Relaxed crystal structures

Li31GdPO8Cl15 (P4mm), relaxed in r2SCAN:
{"group": "P4mm", "cell": {"a": 7.653, "c": 13.169}, "sites": [["Gd", "1a", 0, 0, 0.173], ["P", "1a", 0, 0, 0.3673], ["O", "1a", 0, 0, -0.0018], ["O", "2c", 0.5, 0, -0.0022], ["O", "1b", 0.5, 0.5, 0.0011], ["O", "4d", 0.2559, 0.2559, 0.5092], ["Li", "4e", 0.255, 0, 0.984], ["Li", "4f", 0.2502, 0.5, -0.0025], ["Li", "4e", 0.2363, 0, 0.5072], ["Li", "4f", 0.2475, 0.5, 0.4955], ["Li", "2c", 0.5, 0, 0.1445], ["Li", "1b", 0.5, 0.5, 0.1493], ["Li", "1a", 0, 0, 0.8443], ["Li", "2c", 0.5, 0, 0.849], ["Li", "1b", 0.5, 0.5, 0.8556], ["Li", "4d", 0.2326, 0.2326, 0.366], ["Li", "4d", 0.2609, 0.2609, 0.6496], ["Cl", "2c", 0.5, 0, 0.344], ["Cl", "1b", 0.5, 0.5, 0.3434], ["Cl", "1a", 0, 0, 0.6634], ["Cl", "2c", 0.5, 0, 0.6655], ["Cl", "1b", 0.5, 0.5, 0.6738], ["Cl", "4d", 0.2535, 0.2535, 0.1462], ["Cl", "4d", 0.2473, 0.2473, 0.8549]]}

Li31CmPO8Cl15 (P4mm), relaxed in r2SCAN:
{"group": "P4mm", "cell": {"a": 7.657, "c": 13.211}, "sites": [["Cm", "1a", 0, 0, 0.1745], ["P", "1a", 0, 0, 0.3694], ["O", "1a", 0, 0, -0.0041], ["O", "2c", 0.5, 0, -0.0026], ["O", "1b", 0.5, 0.5, 0.0004], ["O", "4d", 0.256, 0.256, 0.5103], ["Li", "4e", 0.2548, 0, 0.9829], ["Li", "4f", 0.2504, 0.5, -0.0029], ["Li", "4e", 0.2365, 0, 0.5089], ["Li", "4f", 0.2478, 0.5, 0.4962], ["Li", "2c", 0.5, 0, 0.1435], ["Li", "1b", 0.5, 0.5, 0.1484], ["Li", "1a", 0, 0, 0.8436], ["Li", "2c", 0.5, 0, 0.8489], ["Li", "1b", 0.5, 0.5, 0.8556], ["Li", "4d", 0.2328, 0.2328, 0.3677], ["Li", "4d", 0.2617, 0.2617, 0.6502], ["Cl", "2c", 0.5, 0, 0.3444], ["Cl", "1b", 0.5, 0.5, 0.3452], ["Cl", "1a", 0, 0, 0.6635], ["Cl", "2c", 0.5, 0, 0.6658], ["Cl", "1b", 0.5, 0.5, 0.6742], ["Cl", "4d", 0.2556, 0.2556, 0.1462], ["Cl", "4d", 0.2477, 0.2477, 0.8545]]}

Li31MnO8SCl15 (P4mm), relaxed in r2SCAN:
{"group": "P4mm", "cell": {"a": 7.649, "c": 12.748}, "sites": [["Mn", "1a", 0, 0, 0.1642], ["S", "1a", 0, 0, 0.348], ["O", "1a", 0, 0, 0.0077], ["O", "2c", 0.5, 0, -0.0003], ["O", "1b", 0.5, 0.5, -0.0004], ["O", "4d", 0.2519, 0.2519, 0.501], ["Li", "4e", 0.2548, 0, 0.9956], ["Li", "4f", 0.2503, 0.5, 0], ["Li", "4e", 0.2439, 0, 0.5016], ["Li", "4f", 0.2495, 0.5, 0.4901], ["Li", "2c", 0.5, 0, 0.1489], ["Li", "1b", 0.5, 0.5, 0.1502], ["Li", "1a", 0, 0, 0.848], ["Li", "2c", 0.5, 0, 0.8496], ["Li", "1b", 0.5, 0.5, 0.852], ["Li", "4d", 0.233, 0.233, 0.3533], ["Li", "4d", 0.2575, 0.2575, 0.6471], ["Cl", "2c", 0.5, 0, 0.3441], ["Cl", "1b", 0.5, 0.5, 0.3453], ["Cl", "1a", 0, 0, 0.6544], ["Cl", "2c", 0.5, 0, 0.6576], ["Cl", "1b", 0.5, 0.5, 0.6627], ["Cl", "4d", 0.2525, 0.2525, 0.1495], ["Cl", "4d", 0.245, 0.245, 0.8515]]}

Li31MnO8SCl15 (P4mm), relaxed in PBE0:
{"group": "P4mm", "cell": {"a": 7.643, "c": 12.753}, "sites": [["Mn", "1a", 0, 0, 0.164], ["S", "1a", 0, 0, 0.3491], ["O", "1a", 0, 0, 0.0066], ["O", "2c", 0.5, 0, -0.0006], ["O", "1b", 0.5, 0.5, -0.0002], ["O", "4d", 0.2522, 0.2522, 0.5012], ["Li", "4e", 0.2546, 0, 0.9947], ["Li", "4f", 0.2502, 0.5, -0.0004], ["Li", "4e", 0.2436, 0, 0.5024], ["Li", "4f", 0.2497, 0.5, 0.4895], ["Li", "2c", 0.5, 0, 0.148], ["Li", "1b", 0.5, 0.5, 0.1496], ["Li", "1a", 0, 0, 0.8484], ["Li", "2c", 0.5, 0, 0.85], ["Li", "1b", 0.5, 0.5, 0.8526], ["Li", "4d", 0.2318, 0.2318, 0.3543], ["Li", "4d", 0.2582, 0.2582, 0.6465], ["Cl", "2c", 0.5, 0, 0.3434], ["Cl", "1b", 0.5, 0.5, 0.3445], ["Cl", "1a", 0, 0, 0.6546], ["Cl", "2c", 0.5, 0, 0.6583], ["Cl", "1b", 0.5, 0.5, 0.6637], ["Cl", "4d", 0.2519, 0.2519, 0.1497], ["Cl", "4d", 0.2453, 0.2453, 0.8513]]}

Li31MnO8Cl16 (P4mm), relaxed in r2SCAN:
{"group": "P4mm", "cell": {"a": 7.646, "c": 12.71}, "sites": [["Mn", "1a", 0, 0, 0.1569], ["Cl", "1a", 0, 0, 0.347], ["O", "1a", 0, 0, 1.0003], ["O", "2c", 0.5, 0, 0.0006], ["O", "1b", 0.5, 0.5, -0.0022], ["O", "4d", 0.2498, 0.2498, 0.5006], ["Li", "4e", 0.2532, 0, 1.0014], ["Li", "4f", 0.2508, 0.5, 0.0022], ["Li", "4e", 0.2522, 0, 0.4993], ["Li", "4f", 0.2507, 0.5, 0.5025], ["Li", "2c", 0.5, 0, 0.15], ["Li", "1b", 0.5, 0.5, 0.1479], ["Li", "1a", 0, 0, 0.8503], ["Li", "2c", 0.5, 0, 0.852], ["Li", "1b", 0.5, 0.5, 0.851], ["Li", "4d", 0.2546, 0.2546, 0.3515], ["Li", "4d", 0.2475, 0.2475, 0.6495], ["Cl", "2c", 0.5, 0, 0.348], ["Cl", "1b", 0.5, 0.5, 0.3506], ["Cl", "1a", 0, 0, 0.6528], ["Cl", "2c", 0.5, 0, 0.6534], ["Cl", "1b", 0.5, 0.5, 0.6539], ["Cl", "4d", 0.2576, 0.2576, 0.1534], ["Cl", "4d", 0.2477, 0.2477, 0.8473]]}

Li31MnO8Cl16 (P4mm), relaxed in r2SCAN:
{"group": "P4mm", "cell": {"a": 7.651, "c": 13.038}, "sites": [["Mn", "1a", 0, 0, 0.1512], ["Cl", "1a", 0, 0, 0.3875], ["O", "1a", 0, 0, 0.9968], ["O", "2c", 0.5, 0, -0.0031], ["O", "1b", 0.5, 0.5, -0.0058], ["O", "4d", 0.253, 0.253, 0.5071], ["Li", "4e", 0.2554, 0, 0.9897], ["Li", "4f", 0.2516, 0.5, 0.0008], ["Li", "4e", 0.2461, 0, 0.5122], ["Li", "4f", 0.2507, 0.5, 0.4993], ["Li", "2c", 0.5, 0, 0.1444], ["Li", "1b", 0.5, 0.5, 0.1432], ["Li", "1a", 0, 0, 0.8455], ["Li", "2c", 0.5, 0, 0.8503], ["Li", "1b", 0.5, 0.5, 0.8523], ["Li", "4d", 0.2438, 0.2438, 0.3606], ["Li", "4d", 0.2585, 0.2585, 0.6515], ["Cl", "2c", 0.5, 0, 0.348], ["Cl", "1b", 0.5, 0.5, 0.3539], ["Cl", "1a", 0, 0, 0.6591], ["Cl", "2c", 0.5, 0, 0.6585], ["Cl", "1b", 0.5, 0.5, 0.6641], ["Cl", "4d", 0.2631, 0.2631, 0.1481], ["Cl", "4d", 0.2457, 0.2457, 0.8486]]}

Li31MnPO7Cl16 (P4mm), relaxed in r2SCAN:
{"group": "P4mm", "cell": {"a": 7.812, "c": 13.029}, "sites": [["Mn", "1a", 0, 0, 0.1722], ["Cl", "1a", 0, 0, 0.3551], ["P", "1a", 0, 0, 0.0025], ["O", "2c", 0.5, 0, -0.005], ["O", "1b", 0.5, 0.5, 0.0009], ["O", "4d", 0.2499, 0.2499, 0.5009], ["Li", "4e", 0.2786, 0, 0.9753], ["Li", "4f", 0.2537, 0.5, 0.0042], ["Li", "4e", 0.2556, 0, 0.4968], ["Li", "4f", 0.2529, 0.5, 0.5044], ["Li", "2c", 0.5, 0, 0.1456], ["Li", "1b", 0.5, 0.5, 0.1519], ["Li", "1a", 0, 0, 0.822], ["Li", "2c", 0.5, 0, 0.8394], ["Li", "1b", 0.5, 0.5, 0.8525], ["Li", "4d", 0.264, 0.264, 0.3568], ["Li", "4d", 0.25, 0.25, 0.6446], ["Cl", "2c", 0.5, 0, 0.3539], ["Cl", "1b", 0.5, 0.5, 0.3619], ["Cl", "1a", 0, 0, 0.6457], ["Cl", "2c", 0.5, 0, 0.6496], ["Cl", "1b", 0.5, 0.5, 0.6453], ["Cl", "4d", 0.2668, 0.2668, 0.1682], ["Cl", "4d", 0.2604, 0.2604, 0.8364]]}

Li31MnO8SCl15 (Cm), relaxed in r2SCAN:
{"group": "Cm", "cell": {"a": 7.672, "b": 15.358, "c": 12.705, "beta": 90.02}, "sites": [["Mn", "2a", 0.0174, 0, 0.0102], ["S", "2a", 0.2451, 0, 0.148], ["Li", "2a", 0.4872, 0, 0.0026], ["Cl", "2a", 0.7467, 0, 0.1531], ["Cl", "2a", 0.2506, 0, 0.8461], ["Cl", "2a", 0.7502, 0, 0.8438], ["O", "4b", 0.9983, 0.1274, 0.9999], ["O", "4b", 0.5036, 0.1257, -0.0002], ["Li", "4b", 0.2585, 0.1281, -0.0046], ["Li", "4b", 0.746, 0.1271, 0.0161], ["Li", "4b", 0.0365, 0.1266, 0.1582], ["Li", "4b", 0.9854, 0.1321, 0.8478], ["Li", "4b", 0.4744, 0.114, 0.15], ["Li", "4b", 0.518, 0.1247, 0.8522], ["Li", "4b", 0.0019, 0.2521, 0.0071], ["Cl", "4b", 0.2529, 0.2491, 0.1511], ["Cl", "4b", 0.2491, 0.2491, 0.8473], ["O", "2a", 0.2494, 0, 0.4964], ["O", "2a", 0.7498, 0, 0.5005], ["Li", "2a", -0.0001, 0, 0.5013], ["Li", "2a", 0.4994, 0, 0.4937], ["Li", "2a", 0.2446, 0, 0.3446], ["Li", "2a", 0.7535, 0, 0.3521], ["Li", "2a", 0.255, 0, 0.6454], ["Li", "2a", 0.7441, 0, 0.6484], ["Li", "4b", 0.2509, 0.1248, 0.4939], ["Li", "4b", 0.7486, 0.1253, 0.5036], ["Cl", "4b", 0.996, 0.1272, 0.3492], ["Cl", "4b", 0.5032, 0.1265, 0.3481], ["Cl", "4b", 0, 0.1254, 0.6531], ["Cl", "4b", 0.4993, 0.1246, 0.6537], ["O", "4b", 0.25, 0.2495, 0.5006], ["Li", "4b", 0, 0.2496, 0.5001], ["Li", "4b", 0.2506, 0.2552, 0.3523], ["Li", "4b", 0.2507, 0.2446, 0.6482]]}

Li31MnO8SeCl15 (P4mm), relaxed in r2SCAN:
{"group": "P4mm", "cell": {"a": 7.669, "c": 12.834}, "sites": [["Mn", "1a", 0, 0, 0.1532], ["Cl", "1a", 0, 0, 0.3426], ["O", "1a", 0, 0, -0.001], ["O", "2c", 0.5, 0, -0.0014], ["O", "1b", 0.5, 0.5, 0.0022], ["O", "4d", 0.2469, 0.2469, 0.5033], ["Li", "4e", 0.2557, 0, 0.9921], ["Li", "4f", 0.2501, 0.5, -0.0008], ["Li", "4e", 0.2553, 0, 0.4989], ["Li", "4f", 0.2599, 0.5, 0.4979], ["Li", "2c", 0.5, 0, 0.148], ["Li", "1b", 0.5, 0.5, 0.1518], ["Li", "1a", 0, 0, 0.8467], ["Li", "2c", 0.5, 0, 0.8491], ["Li", "1b", 0.5, 0.5, 0.8524], ["Li", "4d", 0.2652, 0.2652, 0.3557], ["Li", "4d", 0.2476, 0.2476, 0.6482], ["Cl", "2c", 0.5, 0, 0.3446], ["Se", "1b", 0.5, 0.5, 0.3464], ["Cl", "1a", 0, 0, 0.6603], ["Cl", "2c", 0.5, 0, 0.6588], ["Cl", "1b", 0.5, 0.5, 0.6602], ["Cl", "4d", 0.2421, 0.2421, 0.1476], ["Cl", "4d", 0.2483, 0.2483, 0.8516]]}

Li31MnO8SeCl15 (P4mm), relaxed in PBE0:
{"group": "P4mm", "cell": {"a": 7.663, "c": 12.843}, "sites": [["Mn", "1a", 0, 0, 0.1531], ["Cl", "1a", 0, 0, 0.343], ["O", "1a", 0, 0, -0.0021], ["O", "2c", 0.5, 0, -0.0019], ["O", "1b", 0.5, 0.5, 0.0021], ["O", "4d", 0.2469, 0.2469, 0.5036], ["Li", "4e", 0.2554, 0, 0.9912], ["Li", "4f", 0.2501, 0.5, -0.0014], ["Li", "4e", 0.2553, 0, 0.4991], ["Li", "4f", 0.2601, 0.5, 0.4982], ["Li", "2c", 0.5, 0, 0.1468], ["Li", "1b", 0.5, 0.5, 0.1511], ["Li", "1a", 0, 0, 0.8469], ["Li", "2c", 0.5, 0, 0.8493], ["Li", "1b", 0.5, 0.5, 0.8529], ["Li", "4d", 0.2655, 0.2655, 0.3568], ["Li", "4d", 0.2475, 0.2475, 0.6478], ["Cl", "2c", 0.5, 0, 0.3442], ["Se", "1b", 0.5, 0.5, 0.346], ["Cl", "1a", 0, 0, 0.661], ["Cl", "2c", 0.5, 0, 0.6593], ["Cl", "1b", 0.5, 0.5, 0.6602], ["Cl", "4d", 0.2421, 0.2421, 0.1476], ["Cl", "4d", 0.2487, 0.2487, 0.8511]]}

Li31MnO8SeCl15 (P2), relaxed in r2SCAN:
{"group": "P2", "cell": {"a": 7.657, "b": 12.864, "c": 7.663, "beta": 90}, "sites": [["Mn", "1a", 0, 0.1527, 0], ["Cl", "1a", 0, 0.342, 0], ["O", "1a", 0, 0.9989, 0], ["O", "1c", 0.5, 0.998, 0], ["O", "1b", 0, 0.9992, 0.5], ["O", "1d", 0.5, 0.0023, 0.5], ["O", "2e", 0.2472, 0.5033, 0.2466], ["O", "2e", 0.7528, 0.5033, 0.2466], ["Li", "2e", 0.2558, 0.9918, 0.0187], ["Li", "2e", 0.9813, 0.9925, 0.2559], ["Li", "2e", 0.2501, 0.9998, 0.4803], ["Li", "2e", 0.5197, 0.999, 0.2502], ["Li", "2e", 0.2686, 0.5044, 0], ["Li", "2e", 0, 0.4945, 0.2414], ["Li", "2e", 0.2457, 0.4918, 0.5], ["Li", "2e", 0.5, 0.5031, 0.2741], ["Li", "1c", 0.5, 0.1468, 0], ["Li", "1b", 0, 0.1486, 0.5], ["Li", "1d", 0.5, 0.1518, 0.5], ["Li", "1a", 0, 0.8467, 0], ["Li", "1c", 0.5, 0.8486, 0], ["Li", "1b", 0, 0.8501, 0.5], ["Li", "1d", 0.5, 0.8529, 0.5], ["Li", "2e", 0.2717, 0.3562, 0.2584], ["Li", "2e", 0.7284, 0.3562, 0.2585], ["Li", "2e", 0.2423, 0.6479, 0.2531], ["Li", "2e", 0.7576, 0.6479, 0.2531], ["Cl", "1c", 0.5, 0.3428, 0], ["Cl", "1b", 0, 0.3458, 0.5], ["Se", "1d", 0.5, 0.3462, 0.5], ["Cl", "1a", 0, 0.6602, 0], ["Cl", "1c", 0.5, 0.6582, 0], ["Cl", "1b", 0, 0.6599, 0.5], ["Cl", "1d", 0.5, 0.6606, 0.5], ["Cl", "2e", 0.2425, 0.1478, 0.2419], ["Cl", "2e", 0.7577, 0.1478, 0.2422], ["Cl", "2e", 0.2474, 0.8511, 0.2492], ["Cl", "2e", 0.7513, 0.8511, 0.2478]]}

Li31MnO8SeCl15 (Pm), relaxed in r2SCAN:
{"group": "Pm", "cell": {"a": 7.687, "b": 7.682, "c": 12.792, "beta": 90.01}, "sites": [["Mn", "1a", 0.0253, 0, 0.006], ["Se", "1a", 0.2484, 0, 0.1535], ["Li", "1a", 0.4785, 0, -0.0012], ["Li", "1b", 0.9834, 0.5, 0.0007], ["Li", "1b", 0.5207, 0.5, 0.0076], ["Cl", "1a", 0.7492, 0, 0.1525], ["Cl", "1a", 0.2519, 0, 0.8436], ["Cl", "1a", 0.7474, 0, 0.8448], ["Cl", "1b", 0.2445, 0.5, 0.1511], ["Cl", "1b", 0.7601, 0.5, 0.15], ["Cl", "1b", 0.2445, 0.5, 0.8476], ["Cl", "1b", 0.7557, 0.5, 0.8452], ["O", "2c", 0.9979, 0.2535, 0.9967], ["O", "2c", 0.5039, 0.2544, 0.9987], ["Li", "2c", 0.2588, 0.2705, 1.0059], ["Li", "2c", 0.7459, 0.2405, 0.0025], ["Li", "2c", 0.0144, 0.2581, 0.1565], ["Li", "2c", 0.9993, 0.2618, 0.8453], ["Li", "2c", 0.4947, 0.2301, 0.149], ["Li", "2c", 0.5023, 0.2545, 0.8518], ["O", "1a", 0.2498, 0, 0.4991], ["O", "1a", 0.7485, 0, 0.5008], ["O", "1b", 0.251, 0.5, 0.5005], ["O", "1b", 0.75, 0.5, 0.5027], ["Li", "1a", -0.0012, 0, 0.5123], ["Li", "1a", 0.4991, 0, 0.4857], ["Li", "1b", 0, 0.5, 0.4943], ["Li", "1b", 0.5011, 0.5, 0.5061], ["Li", "2c", 0.2498, 0.2502, 0.4994], ["Li", "2c", 0.7494, 0.2506, 0.4998], ["Li", "1a", 0.2262, 0, 0.3516], ["Li", "1a", 0.7669, 0, 0.3534], ["Li", "1b", 0.2656, 0.5, 0.3533], ["Li", "1b", 0.7401, 0.5, 0.3545], ["Li", "1a", 0.2677, 0, 0.6461], ["Li", "1a", 0.7293, 0, 0.6475], ["Li", "1b", 0.2424, 0.5, 0.6474], ["Li", "1b", 0.7602, 0.5, 0.6482], ["Cl", "2c", 0.9946, 0.2539, 0.3516], ["Cl", "2c", 0.5055, 0.2572, 0.3491], ["Cl", "2c", 0.0015, 0.2507, 0.6526], ["Cl", "2c", 0.4984, 0.2502, 0.6549]]}

Li31MnO8SeCl15 (Cm), relaxed in r2SCAN:
{"group": "Cm", "cell": {"a": 10.849, "b": 10.831, "c": 12.802, "beta": 90.1}, "sites": [["Mn", "2a", 0.021, 0, 0.1542], ["Se", "2a", 0.2525, 0, 0.1531], ["O", "2a", 0.9981, 0, -0.0004], ["O", "2a", 0.5029, 0, 0.9966], ["O", "4b", 0.2506, 0.2528, 0.9954], ["O", "2a", 0.2503, 0, 0.4996], ["O", "2a", 0.7495, 0, 0.5032], ["O", "4b", -0.0002, 0.25, 0.5012], ["Li", "4b", 0.134, 0.1237, 0.9899], ["Li", "4b", 0.873, 0.1271, 1.0008], ["Li", "4b", 0.3725, 0.1219, 0.0047], ["Li", "4b", 0.6256, 0.1248, 0.994], ["Li", "4b", 0.1269, 0.1269, 0.4895], ["Li", "4b", 0.8729, 0.1262, 0.5036], ["Li", "4b", 0.3748, 0.1253, 0.5123], ["Li", "4b", 0.6251, 0.1249, 0.4985], ["Li", "2a", 0.4987, 0, 0.1458], ["Li", "4b", 0.2446, 0.2416, 0.1454], ["Li", "2a", 0.9915, 0, 0.848], ["Li", "2a", 0.4927, 0, 0.8501], ["Li", "4b", 0.2596, 0.2529, 0.8486], ["Li", "2a", 0.2695, 0, 0.3521], ["Li", "2a", 0.7501, 0, 0.3545], ["Li", "4b", -0.0117, 0.2589, 0.3542], ["Li", "2a", 0.2353, 0, 0.6471], ["Li", "2a", 0.7444, 0, 0.6493], ["Li", "4b", 1.0105, 0.2442, 0.6484], ["Cl", "2a", 0.9918, 0, 0.3488], ["Cl", "2a", 0.5059, 0, 0.349], ["Cl", "4b", 0.25, 0.2548, 0.3513], ["Cl", "2a", 0.0007, 0, 0.6529], ["Cl", "2a", 0.5, 0, 0.6545], ["Cl", "4b", 0.2495, 0.2486, 0.6534], ["Cl", "2a", 0.7531, 0, 0.152], ["Cl", "4b", -0.001, 0.2473, 0.1543], ["Cl", "2a", 0.2477, 0, 0.8449], ["Cl", "2a", 0.7539, 0, 0.844], ["Cl", "4b", -0.0001, 0.2463, 0.8459]]}
